Relaxed structures from a DFT study of these cases:
- HfCl4 adsorbed on a full inhibitor layer of acetylacetone (enol) (bound by Hacac → C5H7O2* + ½ H2; 2.7 per nm²), less one molecule per cell, on bare W(110)
- the reaction [C5H7O2]* + HfCl4 → Cl* + [C5H7O2]HfCl3* at a full inhibitor layer of acetylacetone (enol) (bound by Hacac → C5H7O2* + ½ H2; 2.7 per nm²) on bare W(110)
- the reaction HfCl4 → HfCl3* + Cl* at a full inhibitor layer of acetylacetone (enol) (bound by Hacac → C5H7O2* + ½ H2; 2.7 per nm²), less one molecule per cell, on bare W(110)
- the reaction HfCl4 → HfCl3* + Cl* at a full inhibitor layer of acetylacetone (enol) (bound by Hacac → C5H7O2* + ½ H2; 2.7 per nm²) on bare W(110)
- HfCl4 adsorbed on a full inhibitor layer of acetylacetone (enol) (bound by Hacac → C5H7O2* + ½ H2; 2.7 per nm²) on bare W(110)

They can include metastable forms and reference structures, such as a clean host or a free molecule. Learned potentials proposed many of the starting structures, and made any amorphous part.

A slab (C15Cl4H21HfO6W84), relaxed in r2SCAN+rVV10 with the first 42 atoms held:
131
Lattice="12.9382 0 0 -5.9863 11.47 0 0 0 25" pbc="T T F"
W 3.862 0.273 6
W 11.586 0.819 6
W 6.373 1.365 6
W 1.159 1.912 6
W 8.883 2.458 6
W 3.669 3.004 6
W -1.545 3.55 6
W 6.179 4.096 6
W 0.965 4.643 6
W 8.69 5.189 6
W 3.476 5.735 6
W -1.738 6.281 6
W 5.986 6.827 6
W 0.772 7.374 6
W 8.497 7.92 6
W 3.283 8.466 6
W -1.931 9.012 6
W 5.793 9.558 6
W 0.579 10.104 6
W -4.635 10.651 6
W 3.09 11.197 6
W 0 0 8.235
W 7.724 0.546 8.235
W 2.51 1.092 8.235
W 10.235 1.639 8.235
W 5.021 2.185 8.235
W -0.193 2.731 8.235
W 7.531 3.277 8.235
W 2.317 3.823 8.235
W 10.042 4.37 8.235
W 4.828 4.916 8.235
W -0.386 5.462 8.235
W 7.338 6.008 8.235
W 2.124 6.554 8.235
W -3.09 7.101 8.235
W 4.635 7.647 8.235
W -0.579 8.193 8.235
W 7.145 8.739 8.235
W 1.931 9.285 8.235
W -3.283 9.832 8.235
W 4.441 10.378 8.235
W -0.772 10.924 8.235
W 8.674 5.202 10.436
W 0.769 7.376 10.437
W -1.921 8.991 10.448
W 3.844 0.274 10.464
W 11.584 0.822 10.462
W 6.374 1.348 10.498
W 1.151 1.888 10.517
W 8.864 2.467 10.456
W 3.658 2.993 10.456
W -1.538 3.529 10.517
W 6.163 4.08 10.478
W 0.953 4.622 10.474
W 3.48 5.717 10.467
W -1.75 6.255 10.466
W 5.99 6.818 10.461
W 8.506 7.925 10.501
W 3.282 8.462 10.456
W 5.778 9.561 10.455
W 0.603 10.111 10.481
W -4.644 10.629 10.526
W 3.095 11.198 10.466
W 2.553 1.07 12.621
W 7.537 3.336 12.601
W 4.841 4.937 12.644
W 7.299 6.005 12.632
W 2.051 6.533 12.563
W -0.558 8.114 12.553
W 7.048 8.7 12.649
W 4.433 10.347 12.562
W -0.825 10.864 12.646
W 7.803 0.575 12.718
W 10.175 1.605 12.701
W -0.139 2.77 12.736
W 2.374 3.803 12.737
W 9.966 4.384 12.667
W -0.341 5.457 12.664
W -3.115 7.091 12.679
W 4.558 7.584 12.722
W 1.901 9.244 12.716
W -3.152 9.801 12.712
W 4.994 2.133 12.754
W 6.892 11.387 12.842
O 7.119 1.965 14.124
O 11.976 1.527 14.171
O 1.205 10.694 14.191
O -3.569 11.186 14.242
O -0.651 4.19 14.27
O -3.52 8.462 14.288
C 8.041 8.471 14.639
C 10.182 3.058 14.685
C -2.016 4.322 14.676
Cl 3.914 9.129 14.686
C 7.41 9.792 14.721
C -0.129 10.74 14.7
C -4.915 11.137 14.717
C 5.254 0.581 14.762
C 10.68 1.685 14.768
C 5.817 1.931 14.759
Hf 3.126 5.839 15.081
H 9.231 3.136 15.21
H 4.3 0.542 15.283
Cl 2.275 3.594 15.31
H -0.169 8.698 15.346
H 6.514 9.753 15.335
H 7.939 6.455 15.398
H -1.745 6.229 15.624
C 7.727 7.482 15.719
C -0.443 9.692 15.716
H 6.205 3.728 15.834
H 4.761 11.313 15.85
H 1.09 1.498 15.866
C -2.133 5.235 15.862
H -1.513 9.695 15.927
C 0.953 0.429 16.008
C 10.407 0.868 15.984
C 5.826 2.723 16.023
H 6.676 7.53 15.991
H 9.33 0.837 16.157
H 9.762 5.329 16.163
H 4.817 2.816 16.423
Cl 1.456 6.878 16.391
H -0.02 0.269 16.465
H 8.337 7.693 16.606
H 0.112 9.86 16.647
H 1.717 0.066 16.705
H -1.556 4.836 16.705
Cl 4.862 5.928 16.693
H 6.455 2.235 16.779
H 10.889 1.297 16.87

A slab (C15H21O6W84), relaxed in r2SCAN+rVV10 with the first 42 atoms held:
126
Lattice="12.9382 0 0 -5.9863 11.47 0 0 0 25" pbc="T T F"
W 3.862 0.273 6
W 11.586 0.819 6
W 6.373 1.365 6
W 1.159 1.912 6
W 8.883 2.458 6
W 3.669 3.004 6
W -1.545 3.55 6
W 6.179 4.096 6
W 0.965 4.643 6
W 8.69 5.189 6
W 3.476 5.735 6
W -1.738 6.281 6
W 5.986 6.827 6
W 0.772 7.374 6
W 8.497 7.92 6
W 3.283 8.466 6
W -1.931 9.012 6
W 5.793 9.558 6
W 0.579 10.104 6
W -4.635 10.651 6
W 3.09 11.197 6
W 0 0 8.235
W 7.724 0.546 8.235
W 2.51 1.092 8.235
W 10.235 1.639 8.235
W 5.021 2.185 8.235
W -0.193 2.731 8.235
W 7.531 3.277 8.235
W 2.317 3.823 8.235
W 10.042 4.37 8.235
W 4.828 4.916 8.235
W -0.386 5.462 8.235
W 7.338 6.008 8.235
W 2.124 6.554 8.235
W -3.09 7.101 8.235
W 4.635 7.647 8.235
W -0.579 8.193 8.235
W 7.145 8.739 8.235
W 1.931 9.285 8.235
W -3.283 9.832 8.235
W 4.441 10.378 8.235
W -0.772 10.924 8.235
W 11.59 0.829 10.448
W 3.648 2.996 10.443
W 8.668 5.197 10.444
W 3.842 0.272 10.463
W 6.373 1.351 10.506
W 1.145 1.878 10.496
W 8.862 2.469 10.461
W -1.537 3.537 10.515
W 6.161 4.079 10.482
W 0.959 4.63 10.476
W 3.474 5.729 10.461
W -1.749 6.256 10.481
W 5.987 6.827 10.469
W 0.776 7.368 10.469
W 8.504 7.925 10.51
W 3.279 8.453 10.452
W -1.918 8.988 10.453
W 5.782 9.568 10.45
W 0.602 10.11 10.485
W -4.643 10.624 10.525
W 3.096 11.196 10.459
W 4.429 10.31 12.545
W 2.55 1.097 12.629
W 7.546 3.288 12.641
W 2.364 3.804 12.6
W 4.829 4.932 12.625
W 7.298 5.97 12.619
W 2.114 6.528 12.622
W 4.597 7.627 12.622
W -0.567 8.129 12.589
W -0.808 10.857 12.641
W 7.836 0.548 12.723
W 10.2 1.599 12.663
W 4.976 2.139 12.739
W -0.114 2.788 12.734
W 9.964 4.38 12.68
W -0.325 5.467 12.675
W -3.128 7.092 12.688
W 7.016 8.72 12.718
W 1.919 9.246 12.703
W -3.159 9.8 12.707
W 6.906 11.401 12.825
O 11.986 1.5 14.138
O 7.303 1.958 14.236
O -3.519 11.209 14.245
O -0.623 4.184 14.302
O -3.564 8.48 14.302
O 1.368 10.67 14.256
C 5.379 0.571 14.739
C 10.693 1.643 14.735
C 5.936 1.932 14.697
C 10.216 3.014 14.735
C -1.997 4.281 14.683
C 8 8.544 14.675
C 0.007 10.725 14.685
C -4.858 11.21 14.716
C 7.433 9.895 14.792
H 9.262 3.088 15.249
H 4.423 0.528 15.255
H 7.894 6.536 15.424
H 0.005 8.707 15.409
H 6.548 9.901 15.421
H 4.632 11.132 15.528
H -1.787 6.215 15.592
H 1.29 1.662 15.666
H 6.093 3.814 15.698
C -0.326 9.701 15.73
C 10.351 0.682 15.823
C -2.162 5.22 15.847
C 7.652 7.553 15.752
C 1.032 0.632 15.925
C 5.757 2.797 15.912
H -1.404 9.667 15.893
H 9.271 0.701 15.98
H 6.585 7.588 15.973
H 9.723 5.307 16.114
H 4.7 2.842 16.182
H 0.032 0.623 16.352
H 1.734 0.273 16.686
H -1.609 4.847 16.717
H 8.218 7.764 16.668
H 0.174 9.935 16.679
H 10.845 0.926 16.772
H 6.322 2.402 16.767

A slab (C15Cl4H21HfO6W84), relaxed in r2SCAN+rVV10 with the first 42 atoms held:
131
Lattice="12.9382 0 0 -5.9863 11.47 0 0 0 25" pbc="T T F"
W 3.862 0.273 6
W 11.586 0.819 6
W 6.373 1.365 6
W 1.159 1.912 6
W 8.883 2.458 6
W 3.669 3.004 6
W -1.545 3.55 6
W 6.179 4.096 6
W 0.965 4.643 6
W 8.69 5.189 6
W 3.476 5.735 6
W -1.738 6.281 6
W 5.986 6.827 6
W 0.772 7.374 6
W 8.497 7.92 6
W 3.283 8.466 6
W -1.931 9.012 6
W 5.793 9.558 6
W 0.579 10.104 6
W -4.635 10.651 6
W 3.09 11.197 6
W 0 0 8.235
W 7.724 0.546 8.235
W 2.51 1.092 8.235
W 10.235 1.639 8.235
W 5.021 2.185 8.235
W -0.193 2.731 8.235
W 7.531 3.277 8.235
W 2.317 3.823 8.235
W 10.042 4.37 8.235
W 4.828 4.916 8.235
W -0.386 5.462 8.235
W 7.338 6.008 8.235
W 2.124 6.554 8.235
W -3.09 7.101 8.235
W 4.635 7.647 8.235
W -0.579 8.193 8.235
W 7.145 8.739 8.235
W 1.931 9.285 8.235
W -3.283 9.832 8.235
W 4.441 10.378 8.235
W -0.772 10.924 8.235
W 8.674 5.202 10.434
W 5.78 9.565 10.45
W 3.844 0.273 10.461
W 11.586 0.822 10.462
W 6.372 1.349 10.498
W 1.149 1.885 10.51
W 8.867 2.465 10.456
W 3.657 2.993 10.456
W -1.536 3.529 10.513
W 6.171 4.076 10.465
W 0.967 4.636 10.487
W 3.468 5.726 10.469
W -1.754 6.256 10.463
W 5.993 6.816 10.455
W 0.775 7.369 10.459
W 8.507 7.925 10.499
W 3.278 8.444 10.471
W -1.916 8.987 10.452
W 0.603 10.112 10.476
W -4.639 10.628 10.522
W 3.096 11.195 10.464
W -0.585 8.136 12.546
W 2.55 1.064 12.623
W 7.533 3.334 12.595
W 4.845 4.925 12.624
W -0.374 5.451 12.644
W 7.297 6.004 12.633
W 7.059 8.703 12.648
W 4.435 10.35 12.556
W -0.83 10.868 12.644
W 7.81 0.575 12.722
W 10.175 1.608 12.699
W -0.142 2.77 12.724
W 2.376 3.78 12.717
W 9.958 4.383 12.667
W 2.038 6.533 12.683
W -3.122 7.089 12.679
W 4.6 7.589 12.694
W 1.878 9.279 12.696
W -3.162 9.807 12.717
W 4.997 2.127 12.761
W 6.893 11.389 12.843
O 7.124 1.967 14.13
O 11.989 1.529 14.173
O 1.248 10.697 14.22
O -0.641 4.201 14.273
O -3.527 8.458 14.296
O -3.573 11.187 14.256
C 8.035 8.467 14.647
Cl 3.923 9.096 14.647
C 10.194 3.053 14.689
C -2.01 4.322 14.671
C 7.408 9.787 14.727
C -0.097 10.727 14.695
C -4.921 11.134 14.726
C 5.271 0.564 14.756
C 10.694 1.683 14.765
C 5.824 1.919 14.762
Hf 3.619 5.561 15.031
H 9.243 3.13 15.213
Cl 1.576 6.807 15.223
H 4.315 0.515 15.272
Cl 2.349 3.524 15.313
H 6.504 9.748 15.331
H 7.93 6.447 15.398
H -0.186 8.692 15.374
H -1.776 6.239 15.611
C 7.714 7.472 15.721
C -0.416 9.698 15.733
H 6.169 3.725 15.847
H 4.759 11.297 15.822
H 1.037 1.498 15.874
C -2.139 5.236 15.855
C 0.938 0.425 16.017
C 10.411 0.852 15.97
C 5.826 2.705 16.033
H 6.662 7.52 15.989
H -1.481 9.734 15.964
H 9.332 0.826 16.137
H 9.755 5.314 16.159
H -0.023 0.232 16.486
H 4.824 2.745 16.459
H 8.317 7.679 16.614
H 1.723 0.088 16.704
H -1.556 4.849 16.698
H 0.16 9.871 16.651
H 6.489 2.243 16.776
H 10.891 1.265 16.864
Cl 4.815 5.993 17.038
